Relaxed surfaces of LaRh6GaGe3 (P-6m2)

Miller indices refer to the conventional cell with roughly a = 7.2 Å, c = 3.9 Å. A slab's termination, or an adsorbate's site, needn't be the most stable one. Unless it was free, the lattice is the bulk crystal's, which may come from another functional.

A (20-21) slab (3 Ga, 9 Ge, 3 La and 18 Rh atoms), relaxed in RPBE with the first 11 atoms held:
33
Lattice="7.2895 0 0 3.6448 10.0825 0 0 0 22.1259" pbc="T T F"
Ga 3.645 1.747 10.281
Rh 7.29 9.241 10.367
Rh 3.645 6.405 10.759
Rh 2.183 3.808 10.854
Rh 5.107 3.808 10.854
La 7.29 6.13 11.102
Rh 1.442 0.951 11.273
Rh 5.847 0.951 11.273
Ge 5.097 8.455 11.345
Ge 9.482 8.455 11.345
Ge 7.29 3.012 11.845
Ga 7.29 8.766 7.776
Rh 7.29 6.197 8.176
Rh 2.223 0.739 8.448
Rh 5.066 0.739 8.448
Rh 3.645 3.396 8.429
La 7.29 2.951 8.695
Ge 2.244 5.419 8.831
Ge 5.045 5.419 8.831
Rh 5.132 7.966 8.938
Rh 9.448 7.966 8.938
Ge 3.645 9.97 9.174
Rh 3.645 2.248 12.849
Ga 3.645 4.897 12.854
Rh 3.645 9.483 13.23
Rh 5.154 6.967 13.318
Rh 9.425 6.967 13.318
La 7.29 9.318 13.443
Rh 5.879 4.05 13.568
Rh 8.7 4.05 13.568
Ge 1.419 1.535 13.764
Ge 5.871 1.535 13.764
Ge 7.29 6.002 14.254

A (20-21) slab (3 Ga, 9 Ge, 3 La and 18 Rh atoms), relaxed in RPBE with the first 17 atoms held:
33
Lattice="7.2895 0 0 3.6448 10.0825 0 0 0 22.1259" pbc="T T F"
Ga 7.29 8.766 6.526
Rh 7.29 6.197 6.926
Rh 2.223 0.739 7.198
Rh 5.066 0.739 7.198
Rh 3.645 3.396 7.179
La 7.29 2.951 7.445
Ge 2.244 5.419 7.581
Ge 5.045 5.419 7.581
Rh 5.132 7.966 7.688
Rh 9.448 7.966 7.688
Ge 3.645 9.97 7.924
Ga 3.645 1.747 9.031
Rh 7.29 9.241 9.117
Rh 3.645 6.405 9.509
Rh 2.183 3.808 9.604
Rh 5.107 3.808 9.604
La 7.29 6.13 9.852
Rh 1.434 0.901 9.977
Rh 5.856 0.901 9.977
Ge 5.098 8.467 10.112
Ge 9.482 8.467 10.112
Ge 7.29 2.949 10.523
Rh 3.645 2.235 11.584
Ga 3.645 4.884 11.608
Rh 3.645 9.482 11.988
Rh 5.158 6.95 12.067
Rh 9.421 6.95 12.067
La 7.29 9.301 12.207
Rh 5.892 4.022 12.278
Rh 8.687 4.022 12.278
Ge 1.416 1.519 12.486
Ge 5.874 1.519 12.486
Ge 7.29 5.976 12.999

A (20-21) slab with N added as an adsorbate (3 Ga, 9 Ge, 3 La, 1 N and 18 Rh atoms), relaxed in RPBE with the first 17 atoms held:
34
Lattice="7.2895 0 0 3.6448 10.0825 0 0 0 22.1259" pbc="T T F"
Ge 7.29 6.002 6.622
Ge 1.419 1.535 7.112
Ge 5.871 1.535 7.112
Rh 5.879 4.05 7.308
Rh 8.7 4.05 7.308
La 7.29 9.318 7.433
Rh 5.154 6.967 7.557
Rh 9.425 6.967 7.557
Rh 3.645 9.483 7.646
Rh 3.645 2.248 8.027
Ga 3.645 4.897 8.022
Ge 7.29 3.012 9.031
Ge 5.097 8.455 9.531
Ge 9.482 8.455 9.531
Rh 1.442 0.951 9.603
Rh 5.847 0.951 9.603
La 7.29 6.13 9.774
Rh 2.203 3.849 10.049
Rh 5.087 3.849 10.049
Rh 3.645 6.383 10.076
Rh 7.29 9.262 10.445
Ga 3.645 1.722 10.464
Ge 3.645 10.012 11.763
Rh 5.114 7.995 11.93
Rh 9.465 7.995 11.93
Ge 2.284 5.451 12.058
Ge 5.006 5.451 12.058
La 7.29 3.039 12.162
Rh 3.645 3.293 12.45
Rh 2.294 0.766 12.514
Rh 4.995 0.766 12.514
Rh 7.29 6.103 12.682
Ga 7.29 8.628 12.97
N 3.645 1.746 13.51

A (20-21) slab with N added as an adsorbate (3 Ga, 9 Ge, 3 La, 1 N and 18 Rh atoms), relaxed in RPBE with the first 17 atoms held:
34
Lattice="7.2895 0 0 3.6448 10.0825 0 0 0 22.1259" pbc="T T F"
Ge 7.29 6.002 6.622
Ge 1.419 1.535 7.112
Ge 5.871 1.535 7.112
Rh 5.879 4.05 7.308
Rh 8.7 4.05 7.308
La 7.29 9.318 7.433
Rh 5.154 6.967 7.557
Rh 9.425 6.967 7.557
Rh 3.645 9.483 7.646
Rh 3.645 2.248 8.027
Ga 3.645 4.897 8.022
Ge 7.29 3.012 9.031
Ge 5.097 8.455 9.531
Ge 9.482 8.455 9.531
Rh 1.442 0.951 9.603
Rh 5.847 0.951 9.603
La 7.29 6.13 9.774
Rh 2.181 3.844 10.021
Rh 5.078 3.836 10.078
Rh 3.643 6.369 10.074
Ga 3.655 1.749 10.525
Rh 7.294 9.274 10.454
Ge 3.64 9.999 11.66
Rh 5.112 7.982 11.911
Rh 9.453 7.981 11.921
Ge 2.206 5.482 12.007
Ge 4.962 5.427 12.066
Rh 5.091 0.718 12.389
La 7.191 3.053 12.351
Rh 2.224 0.711 12.498
Rh 3.377 3.332 12.496
Rh 7.238 6.169 12.684
Ga 7.302 8.715 13.034
N 2.119 2.313 13.419

A (20-21) slab with O added as an adsorbate (3 Ga, 9 Ge, 3 La, 1 O and 18 Rh atoms), relaxed in RPBE with the first 17 atoms held:
34
Lattice="7.2895 0 0 3.6448 10.0825 0 0 0 22.1259" pbc="T T F"
Ge 7.29 6.002 6.622
Ge 1.419 1.535 7.112
Ge 5.871 1.535 7.112
Rh 5.879 4.05 7.308
Rh 8.7 4.05 7.308
La 7.29 9.318 7.433
Rh 5.154 6.967 7.557
Rh 9.425 6.967 7.557
Rh 3.645 9.483 7.646
Rh 3.645 2.248 8.027
Ga 3.645 4.897 8.022
Ge 7.29 3.012 9.031
Ge 5.097 8.455 9.531
Ge 9.482 8.455 9.531
Rh 1.442 0.951 9.603
Rh 5.847 0.951 9.603
La 7.29 6.13 9.774
Rh 2.191 3.85 10.018
Rh 5.069 3.833 10.053
Rh 3.648 6.38 10.076
Ga 3.646 1.751 10.541
Rh 7.295 9.275 10.462
Ge 3.678 10.004 11.652
Rh 5.129 7.968 11.907
Rh 9.473 7.999 11.915
Ge 2.239 5.503 12.004
Ge 5.004 5.37 12.054
Rh 5.1 0.701 12.375
La 7.387 3.024 12.439
Rh 2.245 0.683 12.48
Rh 3.454 3.371 12.473
Rh 7.26 6.184 12.664
Ga 7.303 8.725 13.053
O 1.991 2.41 13.526

A (20-21) slab with O added as an adsorbate (3 Ga, 9 Ge, 3 La, 1 O and 18 Rh atoms), relaxed in RPBE with the first 17 atoms held:
34
Lattice="7.2895 0 0 3.6448 10.0825 0 0 0 22.1259" pbc="T T F"
Ga 7.29 8.766 6.526
Rh 7.29 6.197 6.926
Rh 2.223 0.739 7.198
Rh 5.066 0.739 7.198
Rh 3.645 3.396 7.179
La 7.29 2.951 7.445
Ge 2.244 5.419 7.581
Ge 5.045 5.419 7.581
Rh 5.132 7.966 7.688
Rh 9.448 7.966 7.688
Ge 3.645 9.97 7.924
Ga 3.645 1.747 9.031
Rh 7.29 9.241 9.117
Rh 3.645 6.405 9.509
Rh 2.183 3.808 9.604
Rh 5.107 3.808 9.604
La 7.29 6.13 9.852
Rh 1.428 0.89 9.962
Rh 5.861 0.92 9.97
Ge 5.108 8.47 10.128
Ge 9.452 8.488 10.11
Ge 7.295 2.958 10.526
Rh 3.655 2.233 11.572
Ga 3.647 4.849 11.586
Rh 5.079 6.936 12.034
Rh 9.496 6.934 12.024
Rh 3.595 9.502 11.996
Rh 1.433 3.942 12.304
Rh 5.914 4.051 12.289
La 7.317 9.173 12.436
Ge 1.446 1.472 12.461
Ge 5.857 1.545 12.472
Ge 7.429 5.955 13.059
O 6.394 7.42 13.651
